Relaxed structures from a DFT study of an adatom of Mo on free-standing monolayer 2H-MoSe2

They can include metastable forms and reference structures, such as a clean host or a free molecule. Learned potentials proposed many of the starting structures, and made any amorphous part.

A slab (Mo37Se72, charge -2), relaxed in HSE06:
109
Lattice="19.6876 0 0 -9.8438 17.05 0 0 0 19" pbc="T T F"
Se 0 2.253 7.434
Se 9.844 1.917 7.739
Se -1.673 4.801 7.744
Se 1.673 4.8 7.744
Se 0 13.232 7.745
Se -1.628 16.086 7.727
Se 1.628 16.086 7.727
Se 3.303 1.839 7.792
Se 16.385 1.839 7.792
Se 6.567 1.908 7.751
Se 13.121 1.908 7.751
Se 4.935 4.757 7.771
Se 8.211 4.776 7.776
Se 11.477 4.776 7.776
Se 14.753 4.757 7.771
Se -3.294 7.595 7.779
Se 0 7.595 7.757
Se 3.294 7.595 7.779
Se 6.585 7.619 7.822
Se 9.844 7.64 7.844
Se 13.103 7.619 7.822
Se -4.929 10.416 7.832
Se -1.642 10.405 7.771
Se 1.643 10.405 7.771
Se 4.929 10.416 7.832
Se -3.27 13.23 7.786
Se 3.27 13.23 7.786
Se -4.897 16.065 7.822
Se 4.897 16.065 7.822
Se 8.232 10.492 7.922
Se 11.456 10.492 7.922
Se -6.532 13.229 7.88
Se 6.533 13.229 7.88
Se -8.1 15.99 7.931
Se 8.1 15.99 7.93
Se 9.844 13.392 8.127
Mo -0.001 0.322 9.031
Mo -1.634 2.886 9.344
Mo 1.634 2.886 9.344
Mo 6.625 0.002 9.396
Mo 9.844 0.001 9.373
Mo 13.063 0.002 9.396
Mo 4.931 2.856 9.409
Mo 8.209 2.859 9.398
Mo 11.479 2.859 9.398
Mo 14.757 2.856 9.408
Mo -3.294 5.706 9.421
Mo 0 5.706 9.393
Mo 3.294 5.706 9.421
Mo 6.569 5.697 9.436
Mo 9.844 5.704 9.445
Mo 13.12 5.697 9.436
Mo -1.634 8.519 9.424
Mo 1.634 8.519 9.424
Mo -3.245 11.345 9.449
Mo 0 11.349 9.415
Mo 3.246 11.345 9.449
Mo -1.612 14.195 9.4
Mo 1.613 14.195 9.4
Mo -4.905 8.514 9.461
Mo 4.905 8.514 9.462
Mo 8.199 8.548 9.51
Mo 11.489 8.548 9.51
Mo -6.503 11.346 9.541
Mo 6.503 11.346 9.541
Mo -4.84 14.155 9.494
Mo 4.841 14.155 9.494
Mo -6.46 17.027 9.519
Mo 6.461 17.026 9.519
Mo 9.844 11.405 9.618
Mo -7.939 14.131 9.723
Mo 7.939 14.13 9.723
Mo 9.844 15.961 10.666
Se 0 1.861 10.976
Se 3.269 1.941 11.05
Se 6.579 1.905 11.045
Se 9.844 1.894 11.033
Se 13.109 1.905 11.045
Se 16.419 1.941 11.049
Se -1.636 4.733 11.035
Se 1.637 4.733 11.035
Se -1.596 16.103 11.041
Se 1.597 16.103 11.041
Se 4.924 4.736 11.07
Se 8.205 4.731 11.074
Se 11.483 4.731 11.074
Se 14.764 4.736 11.07
Se -3.257 7.564 11.092
Se 0 7.563 11.07
Se 3.258 7.564 11.092
Se 6.545 7.563 11.116
Se 9.844 7.57 11.133
Se 13.143 7.563 11.116
Se -4.844 10.37 11.135
Se -1.61 10.396 11.085
Se 1.61 10.396 11.085
Se 4.844 10.37 11.135
Se -3.178 13.235 11.103
Se 0 13.249 11.058
Se 3.178 13.235 11.103
Se -4.749 16.101 11.094
Se 4.749 16.101 11.094
Se 8.17 10.413 11.203
Se 11.519 10.413 11.203
Se -6.324 13.137 11.281
Se 6.324 13.136 11.281
Se 9.844 13.331 11.282
Se -7.61 15.927 11.566
Se 7.611 15.926 11.565

A slab (Mo37Se72, charge -2, net moment 2 μB), relaxed in HSE06:
109
Lattice="19.6876 0 0 -9.8438 17.05 0 0 0 19" pbc="T T F"
Se -0.007 1.876 7.21
Se 3.275 1.885 7.194
Se 6.56 1.893 7.179
Se 9.846 1.893 7.18
Se 13.131 1.885 7.194
Se 16.413 1.877 7.21
Se -1.641 4.727 7.186
Se 1.637 4.736 7.177
Se 4.921 4.737 7.18
Se 8.203 4.739 7.179
Se 11.485 4.737 7.18
Se 14.77 4.736 7.177
Se -3.28 7.579 7.176
Se 0 7.579 7.176
Se 3.28 7.582 7.177
Se 6.568 7.588 7.193
Se 9.839 7.588 7.193
Se 13.127 7.581 7.176
Se -4.93 10.424 7.185
Se -1.64 10.419 7.176
Se 1.649 10.425 7.186
Se 4.935 10.435 7.21
Se 8.203 10.422 7.211
Se 11.472 10.435 7.209
Se -6.582 13.265 7.21
Se -3.283 13.258 7.177
Se 0.003 13.258 7.177
Se 3.301 13.265 7.21
Se -8.206 16.102 7.212
Se -4.934 16.102 7.193
Se -1.641 16.102 7.18
Se 1.652 16.102 7.194
Se 4.923 16.102 7.213
Se 6.614 13.292 7.337
Se 9.793 13.291 7.334
Se 8.202 16.044 7.337
Mo 6.564 0 8.83
Mo 9.841 0 8.83
Mo 4.923 2.843 8.83
Mo 8.203 2.842 8.826
Mo 11.483 2.844 8.83
Mo 1.643 2.857 8.836
Mo 14.763 2.857 8.836
Mo -3.28 5.689 8.828
Mo -0.001 5.689 8.828
Mo 3.277 5.686 8.825
Mo 6.562 5.682 8.829
Mo 9.844 5.681 8.829
Mo 13.13 5.686 8.825
Mo -4.917 8.524 8.828
Mo -1.64 8.525 8.825
Mo 1.636 8.524 8.828
Mo 4.91 8.516 8.836
Mo 11.496 8.516 8.835
Mo -3.277 11.363 8.828
Mo -0.003 11.363 8.828
Mo -4.908 14.203 8.836
Mo -1.64 14.203 8.826
Mo 1.627 14.203 8.837
Mo 0.055 0.003 8.879
Mo 3.279 -0.001 8.859
Mo 13.126 0 8.86
Mo 16.35 0.004 8.879
Mo -1.641 2.85 8.853
Mo 8.203 8.527 8.858
Mo 6.589 11.317 8.878
Mo 9.818 11.317 8.877
Mo -6.555 11.363 8.852
Mo 3.275 11.363 8.853
Mo -8.173 14.256 8.878
Mo 4.891 14.256 8.88
Mo 8.205 14.208 9.049
Se 0.018 1.923 10.499
Se 3.284 1.907 10.487
Se 6.564 1.895 10.476
Se 9.842 1.896 10.477
Se 13.121 1.908 10.488
Se 16.388 1.924 10.5
Se 1.64 4.749 10.481
Se 4.919 4.738 10.475
Se 8.203 4.735 10.476
Se 11.487 4.739 10.475
Se 14.766 4.749 10.481
Se -1.641 4.751 10.486
Se -3.278 7.58 10.477
Se -0.003 7.58 10.477
Se 3.271 7.573 10.481
Se 6.554 7.569 10.487
Se 9.853 7.569 10.487
Se 13.136 7.573 10.48
Se -4.91 10.413 10.485
Se -1.64 10.416 10.478
Se 1.629 10.413 10.486
Se 4.908 10.39 10.499
Se 11.499 10.389 10.498
Se -6.529 13.263 10.498
Se -3.271 13.254 10.481
Se -0.01 13.254 10.481
Se 3.248 13.263 10.5
Se -4.91 16.099 10.487
Se -1.641 16.099 10.475
Se 1.628 16.1 10.488
Se 8.204 10.399 10.556
Se -8.186 16.113 10.558
Se 4.904 16.114 10.557
Se 6.389 13.162 10.751
Se 10.018 13.16 10.752
Se 8.202 16.305 10.752
Mo 8.205 14.209 11.824

A slab (Mo37Se72, charge +1, net moment 5 μB), relaxed in rev-vdW-DF2:
109
Lattice="19.8217 0 0 -9.9108 17.1661 0 0 0 19" pbc="T T F"
Se 9.913 1.91 7.042
Se 8.261 4.768 7.041
Se 11.564 4.768 7.041
Se -3.305 7.626 7.043
Se 3.306 7.625 7.043
Se 6.61 7.627 7.041
Se 9.911 7.628 7.041
Se 13.212 7.628 7.042
Se -4.96 10.491 7.044
Se -1.654 10.49 7.04
Se 1.654 10.49 7.04
Se 4.96 10.491 7.043
Se 0.001 13.354 7.041
Se -1.653 16.216 7.044
Se 1.656 16.216 7.044
Se 3.302 1.905 7.087
Se 6.604 1.91 7.056
Se 13.221 1.911 7.057
Se 16.522 1.906 7.088
Se -1.653 4.754 7.073
Se 1.655 4.754 7.073
Se 4.957 4.762 7.055
Se 14.866 4.763 7.056
Se 0 7.618 7.051
Se 8.264 10.492 7.055
Se 11.557 10.492 7.056
Se -6.62 13.356 7.074
Se -3.313 13.358 7.052
Se 3.315 13.358 7.052
Se 6.621 13.357 7.073
Se 9.911 13.353 7.087
Se -4.966 16.221 7.074
Se 4.969 16.222 7.075
Se 0.001 1.875 7.168
Se -8.286 16.228 7.169
Se 8.288 16.229 7.169
Mo 6.618 0.003 8.73
Mo 9.912 0.002 8.716
Mo 13.205 0.003 8.73
Mo 4.965 2.866 8.745
Mo 8.264 2.864 8.719
Mo 11.56 2.864 8.719
Mo 14.859 2.866 8.745
Mo 0.001 5.72 8.74
Mo 3.312 5.729 8.729
Mo 6.613 5.723 8.718
Mo 9.912 5.721 8.714
Mo 13.21 5.724 8.719
Mo 16.511 5.73 8.729
Mo -1.654 8.583 8.716
Mo 1.654 8.583 8.716
Mo 4.958 8.581 8.714
Mo 8.26 8.577 8.718
Mo 11.562 8.578 8.719
Mo 14.864 8.582 8.715
Mo -3.305 11.443 8.717
Mo 0 11.444 8.712
Mo 3.305 11.442 8.716
Mo 6.605 11.433 8.729
Mo 9.911 11.433 8.745
Mo 13.217 11.433 8.73
Mo -4.957 14.306 8.741
Mo -1.65 14.307 8.717
Mo 1.652 14.307 8.717
Mo 4.958 14.306 8.741
Mo 3.331 0.017 8.779
Mo 16.493 0.018 8.78
Mo 1.682 2.876 8.779
Mo 18.142 2.876 8.779
Mo 8.261 14.272 8.778
Mo 11.562 14.272 8.779
Mo 0.001 0 8.879
Se 3.34 1.927 10.445
Se 6.63 1.912 10.404
Se 9.912 1.908 10.391
Se 13.195 1.912 10.404
Se 16.485 1.928 10.446
Se -1.671 4.813 10.422
Se 1.673 4.812 10.422
Se 4.971 4.784 10.403
Se 8.265 4.771 10.391
Se 11.558 4.772 10.391
Se 14.853 4.786 10.404
Se -3.308 7.643 10.394
Se 0 7.643 10.395
Se 3.309 7.642 10.393
Se 6.609 7.628 10.39
Se 9.911 7.623 10.391
Se 13.213 7.629 10.391
Se -4.947 10.48 10.394
Se -1.649 10.492 10.387
Se 1.65 10.492 10.387
Se 4.947 10.48 10.393
Se 8.252 10.469 10.403
Se 11.569 10.469 10.404
Se -6.579 13.312 10.423
Se -3.292 13.345 10.396
Se 0.001 13.349 10.387
Se 3.293 13.345 10.396
Se 6.58 13.312 10.423
Se 9.911 13.311 10.445
Se -4.907 16.207 10.423
Se -1.638 16.21 10.394
Se 1.64 16.21 10.395
Se 4.909 16.208 10.423
Se 0.001 2.056 10.505
Se -8.13 16.137 10.505
Se 8.133 16.137 10.506
Mo 0.003 0 11.96

A slab (Mo37Se72, net moment 6 μB), relaxed in rev-vdW-DF2:
109
Lattice="19.8217 0 0 -9.9108 17.1661 0 0 0 19" pbc="T T F"
Se 6.606 1.907 6.943
Se 9.912 1.907 6.937
Se 13.218 1.908 6.944
Se 4.955 4.765 6.943
Se 8.259 4.767 6.935
Se 11.564 4.768 6.936
Se 14.867 4.767 6.944
Se -3.304 7.628 6.939
Se -0.001 7.622 6.944
Se 3.302 7.627 6.938
Se 6.607 7.628 6.935
Se 9.911 7.629 6.935
Se 13.214 7.629 6.936
Se -4.957 10.492 6.939
Se -1.653 10.491 6.939
Se 1.652 10.49 6.938
Se 4.956 10.491 6.938
Se 8.26 10.491 6.942
Se 11.56 10.491 6.943
Se -3.31 13.355 6.945
Se 0.001 13.353 6.939
Se 3.31 13.356 6.944
Se -1.653 16.213 6.94
Se 1.655 16.213 6.94
Se 0.001 1.885 7.011
Se 3.303 1.905 6.962
Se 16.521 1.907 6.963
Se -1.652 4.757 6.957
Se 1.652 4.756 6.956
Se -6.617 13.356 6.957
Se 6.617 13.356 6.956
Se 9.911 13.352 6.962
Se -8.278 16.222 7.011
Se -4.964 16.218 6.957
Se 4.966 16.219 6.958
Se 8.279 16.224 7.011
Mo 3.318 0.012 8.646
Mo 6.614 0.001 8.618
Mo 9.912 0 8.611
Mo 13.21 0.002 8.619
Mo 16.506 0.013 8.646
Mo 1.671 2.866 8.646
Mo 4.963 2.864 8.622
Mo 8.262 2.862 8.61
Mo 11.561 2.862 8.611
Mo 14.86 2.866 8.624
Mo 18.153 2.867 8.647
Mo -3.308 5.727 8.618
Mo 0 5.72 8.626
Mo 3.308 5.726 8.617
Mo 6.61 5.723 8.609
Mo 9.911 5.721 8.607
Mo 13.212 5.724 8.611
Mo -4.957 8.583 8.61
Mo -1.653 8.584 8.612
Mo 1.652 8.584 8.612
Mo 4.956 8.582 8.609
Mo 8.258 8.579 8.609
Mo 11.562 8.58 8.61
Mo -3.304 11.444 8.613
Mo 0 11.444 8.61
Mo 3.303 11.443 8.612
Mo 6.605 11.437 8.617
Mo 9.91 11.434 8.622
Mo 13.215 11.437 8.618
Mo -4.957 14.305 8.627
Mo -1.651 14.305 8.613
Mo 1.652 14.306 8.613
Mo 4.958 14.306 8.626
Mo 8.263 14.286 8.645
Mo 11.559 14.285 8.645
Mo 0 -0.001 8.707
Se 3.328 1.92 10.319
Se 6.619 1.91 10.29
Se 9.912 1.908 10.284
Se 13.204 1.911 10.29
Se 16.496 1.921 10.32
Se -1.662 4.792 10.304
Se 1.663 4.791 10.303
Se 4.964 4.776 10.289
Se 8.262 4.769 10.281
Se 11.56 4.77 10.282
Se 14.858 4.777 10.29
Se -3.307 7.636 10.287
Se 0 7.636 10.288
Se 3.306 7.635 10.285
Se 6.608 7.628 10.282
Se 9.91 7.625 10.281
Se 13.213 7.629 10.283
Se -4.952 10.485 10.286
Se -1.651 10.492 10.284
Se 1.65 10.491 10.284
Se 4.951 10.485 10.285
Se 8.256 10.477 10.289
Se 11.564 10.478 10.29
Se -6.593 13.33 10.304
Se -3.298 13.348 10.289
Se 3.299 13.348 10.288
Se 6.593 13.329 10.303
Se 9.91 13.323 10.319
Se 0.001 13.35 10.285
Se -4.93 16.209 10.304
Se -1.644 16.211 10.287
Se 1.647 16.212 10.287
Se 4.932 16.21 10.304
Se 0.001 1.986 10.375
Se -8.19 16.171 10.374
Se 8.191 16.172 10.374
Mo -9.909 17.164 12.065

A slab (Mo37Se72, charge -1, net moment 1 μB), relaxed in r2SCAN+rVV10:
109
Lattice="19.822 0 0 -9.911 17.1663 0 0 0 19" pbc="T T F"
Se 0 2.162 7.461
Se -1.633 16.194 7.649
Se 1.633 16.194 7.649
Se 3.336 1.863 7.737
Se 6.617 1.934 7.683
Se 9.911 1.94 7.668
Se 13.205 1.934 7.683
Se 16.486 1.863 7.736
Se -1.677 4.776 7.722
Se 1.678 4.776 7.722
Se 4.97 4.792 7.722
Se 8.268 4.823 7.715
Se 11.555 4.823 7.715
Se 14.852 4.792 7.722
Se -3.315 7.627 7.735
Se 0 7.609 7.718
Se 3.315 7.627 7.735
Se -1.654 10.457 7.716
Se 1.655 10.457 7.716
Se -3.292 13.314 7.716
Se 0 13.31 7.676
Se 3.293 13.314 7.716
Se -4.913 16.181 7.748
Se 4.913 16.181 7.747
Se 6.634 7.68 7.768
Se 9.911 7.705 7.786
Se 13.189 7.68 7.768
Se -4.969 10.486 7.774
Se 4.97 10.486 7.774
Se -6.59 13.337 7.828
Se 6.591 13.337 7.827
Se -8.129 16.13 7.82
Se 8.128 16.13 7.818
Se 8.301 10.583 7.861
Se 11.521 10.583 7.862
Se 9.912 13.531 8.061
Mo -0.001 0.177 9.019
Mo 6.684 0.009 9.327
Mo 9.911 0.004 9.304
Mo 13.138 0.009 9.327
Mo 1.656 2.834 9.335
Mo 18.166 2.834 9.334
Mo 8.27 2.887 9.34
Mo 11.553 2.887 9.339
Mo -1.623 14.29 9.335
Mo 1.624 14.29 9.335
Mo 4.976 2.875 9.365
Mo 14.846 2.876 9.364
Mo 0 5.706 9.37
Mo 3.317 5.724 9.388
Mo 6.618 5.743 9.39
Mo 13.205 5.743 9.39
Mo 16.506 5.724 9.387
Mo 9.911 5.755 9.394
Mo -4.943 8.574 9.416
Mo -1.645 8.56 9.384
Mo 1.646 8.56 9.384
Mo 4.943 8.574 9.416
Mo -3.271 11.421 9.394
Mo 0 11.418 9.36
Mo 3.272 11.421 9.394
Mo -4.871 14.262 9.429
Mo 4.872 14.262 9.429
Mo 8.261 8.624 9.461
Mo 11.561 8.624 9.461
Mo -6.564 11.436 9.484
Mo 6.565 11.436 9.484
Mo -6.49 17.152 9.459
Mo 6.49 17.152 9.458
Mo 9.911 11.528 9.565
Mo -8.002 14.307 9.668
Mo 8.003 14.308 9.666
Mo 9.912 16.145 10.902
Se 0 1.754 10.97
Se 3.328 1.936 11.031
Se 6.643 1.917 10.997
Se 9.911 1.908 10.979
Se 13.18 1.917 10.997
Se 16.495 1.936 11.031
Se -1.651 4.726 11.012
Se 1.652 4.726 11.012
Se 4.97 4.767 11.038
Se 8.267 4.768 11.03
Se 11.556 4.768 11.03
Se 14.852 4.767 11.038
Se 0 7.596 11.04
Se -1.623 10.463 11.04
Se 1.624 10.463 11.039
Se -3.2 13.328 11.048
Se 0 13.337 11.002
Se 3.201 13.328 11.048
Se -4.751 16.218 11.035
Se -1.599 16.212 10.981
Se 1.6 16.212 10.981
Se 4.752 16.218 11.035
Se -3.284 7.607 11.057
Se 3.284 7.607 11.057
Se 6.597 7.626 11.077
Se 9.911 7.633 11.093
Se 13.225 7.626 11.077
Se -4.886 10.452 11.088
Se 4.887 10.452 11.088
Se 8.237 10.51 11.158
Se 11.586 10.51 11.158
Se -6.383 13.251 11.211
Se 6.384 13.251 11.211
Se 9.911 13.506 11.254
Se -7.595 16.051 11.539
Se 7.596 16.051 11.537

A slab (Mo37Se72, charge -1, net moment 1 μB), relaxed in rev-vdW-DF2:
109
Lattice="19.8217 0 0 -9.9108 17.1661 0 0 0 19" pbc="T T F"
Se 0 2.168 7.437
Se -1.634 16.192 7.635
Se 1.634 16.192 7.634
Se 3.333 1.858 7.721
Se 6.615 1.933 7.668
Se 9.911 1.94 7.653
Se 13.207 1.934 7.668
Se 16.489 1.859 7.721
Se -1.678 4.776 7.708
Se 1.678 4.776 7.708
Se 4.968 4.791 7.708
Se 8.267 4.823 7.701
Se 11.555 4.823 7.701
Se 14.854 4.791 7.707
Se -3.315 7.628 7.721
Se 0 7.61 7.705
Se 3.315 7.628 7.721
Se -1.655 10.458 7.704
Se 1.655 10.458 7.704
Se -3.294 13.314 7.703
Se 0 13.31 7.663
Se 3.294 13.314 7.703
Se -4.918 16.179 7.736
Se 4.917 16.179 7.735
Se 6.632 7.681 7.754
Se 9.911 7.707 7.772
Se 13.189 7.681 7.754
Se -4.971 10.489 7.763
Se 4.971 10.488 7.763
Se 8.301 10.585 7.848
Se 11.521 10.585 7.849
Se -6.594 13.34 7.813
Se 6.594 13.339 7.812
Se -8.134 16.126 7.794
Se 8.133 16.126 7.792
Se 9.911 13.539 8.055
Mo -0.001 0.187 9.008
Mo 6.684 0.01 9.327
Mo 9.911 0.004 9.305
Mo 13.138 0.01 9.327
Mo 1.651 2.83 9.333
Mo 18.171 2.83 9.333
Mo 8.268 2.886 9.34
Mo 11.553 2.886 9.34
Mo -1.624 14.29 9.337
Mo 1.624 14.29 9.337
Mo 4.974 2.873 9.365
Mo 14.848 2.873 9.364
Mo 0 5.706 9.371
Mo 3.316 5.724 9.39
Mo 6.617 5.743 9.391
Mo 13.205 5.743 9.391
Mo 16.506 5.724 9.389
Mo 9.911 5.755 9.394
Mo -4.943 8.574 9.419
Mo -1.646 8.56 9.386
Mo 1.646 8.56 9.386
Mo 4.943 8.574 9.419
Mo -3.272 11.422 9.398
Mo 0 11.418 9.363
Mo 3.272 11.422 9.397
Mo -4.874 14.26 9.434
Mo 4.874 14.26 9.433
Mo 8.26 8.625 9.463
Mo 11.562 8.626 9.463
Mo -6.565 11.44 9.488
Mo 6.565 11.44 9.488
Mo -6.501 17.147 9.459
Mo 6.501 17.147 9.458
Mo 9.911 11.528 9.567
Mo -7.998 14.309 9.671
Mo 7.998 14.31 9.669
Mo 9.911 16.147 10.905
Se 0 1.748 10.99
Se 3.323 1.934 11.046
Se 6.64 1.916 11.013
Se 9.911 1.908 10.994
Se 13.182 1.916 11.013
Se 16.499 1.935 11.046
Se -1.65 4.723 11.027
Se 1.65 4.723 11.027
Se 8.266 4.767 11.046
Se 11.556 4.767 11.046
Se 0 13.338 11.02
Se -4.754 16.219 11.05
Se -1.6 16.212 10.998
Se 1.6 16.212 10.998
Se 4.754 16.219 11.049
Se 4.969 4.765 11.054
Se 14.853 4.765 11.053
Se -3.284 7.607 11.075
Se 0 7.595 11.057
Se 3.284 7.607 11.075
Se 6.596 7.625 11.094
Se 9.911 7.633 11.109
Se 13.225 7.625 11.094
Se -4.887 10.452 11.107
Se -1.623 10.463 11.058
Se 1.623 10.463 11.058
Se 4.887 10.453 11.106
Se -3.2 13.329 11.067
Se 3.2 13.329 11.067
Se 8.236 10.51 11.176
Se 11.586 10.51 11.177
Se -6.382 13.252 11.236
Se 6.383 13.252 11.235
Se 9.91 13.505 11.268
Se -7.594 16.05 11.563
Se 7.594 16.05 11.561

A slab (Mo37Se72, charge -2), relaxed in r2SCAN+rVV10:
109
Lattice="19.822 0 0 -9.911 17.1663 0 0 0 19" pbc="T T F"
Se 0 2.249 7.427
Se 6.61 1.921 7.737
Se 9.911 1.93 7.724
Se 13.213 1.921 7.737
Se -1.683 4.825 7.733
Se 1.683 4.825 7.733
Se 0 7.643 7.742
Se 0 13.322 7.729
Se -1.64 16.195 7.711
Se 1.64 16.195 7.711
Se 3.323 1.851 7.778
Se 16.499 1.851 7.779
Se 4.967 4.786 7.757
Se 8.266 4.808 7.762
Se 11.556 4.807 7.762
Se 14.855 4.786 7.758
Se -3.316 7.644 7.765
Se 3.316 7.644 7.765
Se 6.63 7.67 7.806
Se 9.911 7.691 7.829
Se 13.193 7.67 7.807
Se -4.964 10.487 7.815
Se -1.654 10.475 7.755
Se 1.654 10.475 7.755
Se 4.964 10.487 7.815
Se -3.294 13.321 7.77
Se 3.295 13.321 7.771
Se -4.931 16.175 7.806
Se 4.932 16.175 7.806
Se 8.289 10.564 7.905
Se 11.533 10.564 7.905
Se -6.581 13.323 7.863
Se 6.582 13.323 7.863
Se -8.164 16.109 7.916
Se 8.164 16.109 7.917
Se 9.911 13.48 8.101
Mo 0 0.317 9.04
Mo -1.64 2.897 9.342
Mo 1.641 2.897 9.342
Mo 6.669 0.002 9.387
Mo 9.911 0.001 9.365
Mo 13.153 0.001 9.388
Mo 4.963 2.873 9.403
Mo 8.265 2.877 9.391
Mo 11.557 2.876 9.392
Mo 14.859 2.873 9.404
Mo -3.315 5.742 9.416
Mo 0 5.742 9.388
Mo 3.315 5.743 9.416
Mo 6.612 5.735 9.429
Mo 9.911 5.742 9.437
Mo 13.21 5.735 9.429
Mo -1.645 8.575 9.417
Mo 1.646 8.576 9.416
Mo -3.269 11.422 9.44
Mo 0 11.426 9.406
Mo 3.27 11.422 9.44
Mo -1.624 14.291 9.391
Mo 1.624 14.291 9.392
Mo -4.939 8.572 9.453
Mo 4.939 8.572 9.453
Mo 8.255 8.607 9.501
Mo 11.567 8.607 9.501
Mo -6.55 11.427 9.53
Mo 6.551 11.428 9.53
Mo -4.879 14.252 9.485
Mo 4.879 14.252 9.486
Mo -6.509 17.139 9.513
Mo 6.509 17.139 9.514
Mo 9.911 11.489 9.609
Mo -8.001 14.232 9.715
Mo 8.001 14.232 9.716
Mo 9.911 16.072 10.705
Se 0.001 1.865 10.987
Se 6.624 1.916 11.046
Se 9.911 1.906 11.033
Se 13.199 1.916 11.046
Se -1.647 4.763 11.038
Se 1.647 4.763 11.038
Se -1.608 16.211 11.04
Se 1.608 16.211 11.04
Se 3.291 1.949 11.054
Se 16.531 1.949 11.054
Se 4.957 4.766 11.071
Se 8.261 4.763 11.073
Se 11.561 4.763 11.074
Se 14.865 4.766 11.072
Se -3.28 7.615 11.092
Se 0 7.614 11.07
Se 3.28 7.615 11.092
Se 6.59 7.616 11.115
Se 9.911 7.623 11.132
Se 13.233 7.616 11.115
Se -4.88 10.443 11.132
Se 4.88 10.443 11.132
Se -1.622 10.467 11.083
Se 1.622 10.467 11.083
Se -3.203 13.324 11.1
Se 0 13.338 11.056
Se 3.203 13.324 11.101
Se -4.781 16.209 11.093
Se 4.782 16.209 11.094
Se 8.227 10.487 11.201
Se 11.595 10.487 11.201
Se -6.376 13.228 11.277
Se 6.376 13.228 11.278
Se 9.911 13.431 11.29
Se -7.66 16.032 11.572
Se 7.661 16.032 11.573

A slab (Mo37Se72, charge -2), relaxed in rev-vdW-DF2:
109
Lattice="19.8217 0 0 -9.9108 17.1661 0 0 0 19" pbc="T T F"
Se 0 2.246 7.406
Se 6.607 1.921 7.717
Se 9.911 1.93 7.704
Se 13.215 1.921 7.717
Se -1.682 4.82 7.72
Se 1.682 4.821 7.719
Se 4.965 4.786 7.741
Se 8.265 4.809 7.743
Se 11.557 4.809 7.744
Se 14.857 4.786 7.742
Se -3.316 7.643 7.75
Se 0 7.641 7.727
Se 3.316 7.644 7.749
Se -1.655 10.474 7.74
Se 1.655 10.474 7.74
Se 0 13.319 7.71
Se -1.641 16.192 7.689
Se 1.641 16.192 7.689
Se 3.319 1.848 7.762
Se 16.503 1.848 7.762
Se 6.629 7.672 7.79
Se 9.911 7.694 7.813
Se 13.193 7.672 7.791
Se -4.967 10.489 7.802
Se 4.967 10.49 7.802
Se -6.587 13.327 7.844
Se -3.297 13.32 7.752
Se 3.297 13.32 7.753
Se 6.587 13.327 7.844
Se -4.937 16.173 7.788
Se 4.936 16.173 7.789
Se 8.29 10.568 7.89
Se 11.531 10.568 7.89
Se -8.17 16.107 7.887
Se 8.17 16.107 7.888
Se 9.911 13.49 8.092
Mo 0 0.321 9.037
Mo -1.635 2.888 9.343
Mo 1.635 2.888 9.342
Mo 6.67 0.002 9.381
Mo 9.911 -0.001 9.358
Mo 13.152 0.002 9.381
Mo 4.962 2.872 9.4
Mo 8.264 2.876 9.386
Mo 11.558 2.876 9.386
Mo 14.86 2.872 9.401
Mo -3.315 5.742 9.417
Mo 0 5.74 9.388
Mo 3.315 5.742 9.416
Mo 6.611 5.735 9.427
Mo 9.911 5.743 9.434
Mo 13.211 5.735 9.427
Mo -1.646 8.574 9.417
Mo 1.646 8.574 9.417
Mo -3.27 11.423 9.439
Mo 0 11.426 9.404
Mo 3.27 11.423 9.439
Mo -1.625 14.291 9.387
Mo 1.625 14.291 9.387
Mo -4.939 8.573 9.453
Mo 4.939 8.573 9.453
Mo 8.255 8.609 9.5
Mo 11.567 8.609 9.5
Mo -6.554 11.433 9.531
Mo 6.554 11.433 9.531
Mo -4.882 14.25 9.484
Mo 4.881 14.25 9.484
Mo -6.518 17.135 9.51
Mo 6.518 17.135 9.511
Mo 9.911 11.491 9.609
Mo -7.996 14.239 9.716
Mo 7.996 14.239 9.716
Mo 9.911 16.085 10.737
Se 0 1.851 11.015
Se 9.911 1.904 11.042
Se -1.607 16.211 11.05
Se 1.607 16.211 11.05
Se 3.289 1.947 11.068
Se 6.623 1.915 11.056
Se 13.199 1.914 11.057
Se 16.533 1.947 11.069
Se -1.646 4.758 11.052
Se 1.647 4.758 11.052
Se 4.957 4.764 11.085
Se 8.261 4.761 11.085
Se 11.561 4.761 11.085
Se 14.865 4.764 11.086
Se -3.28 7.615 11.108
Se 0 7.612 11.086
Se 3.28 7.615 11.107
Se 6.59 7.616 11.129
Se 9.911 7.623 11.145
Se 13.232 7.616 11.13
Se -4.882 10.445 11.147
Se 4.881 10.444 11.147
Se -1.622 10.467 11.098
Se 1.622 10.467 11.098
Se -3.203 13.326 11.114
Se 0 13.339 11.068
Se 3.202 13.325 11.114
Se -4.78 16.209 11.103
Se 4.78 16.209 11.103
Se 8.228 10.488 11.217
Se 11.594 10.489 11.217
Se -6.375 13.231 11.298
Se 6.375 13.231 11.298
Se 9.911 13.438 11.303
Se -7.65 16.03 11.593
Se 7.65 16.03 11.594
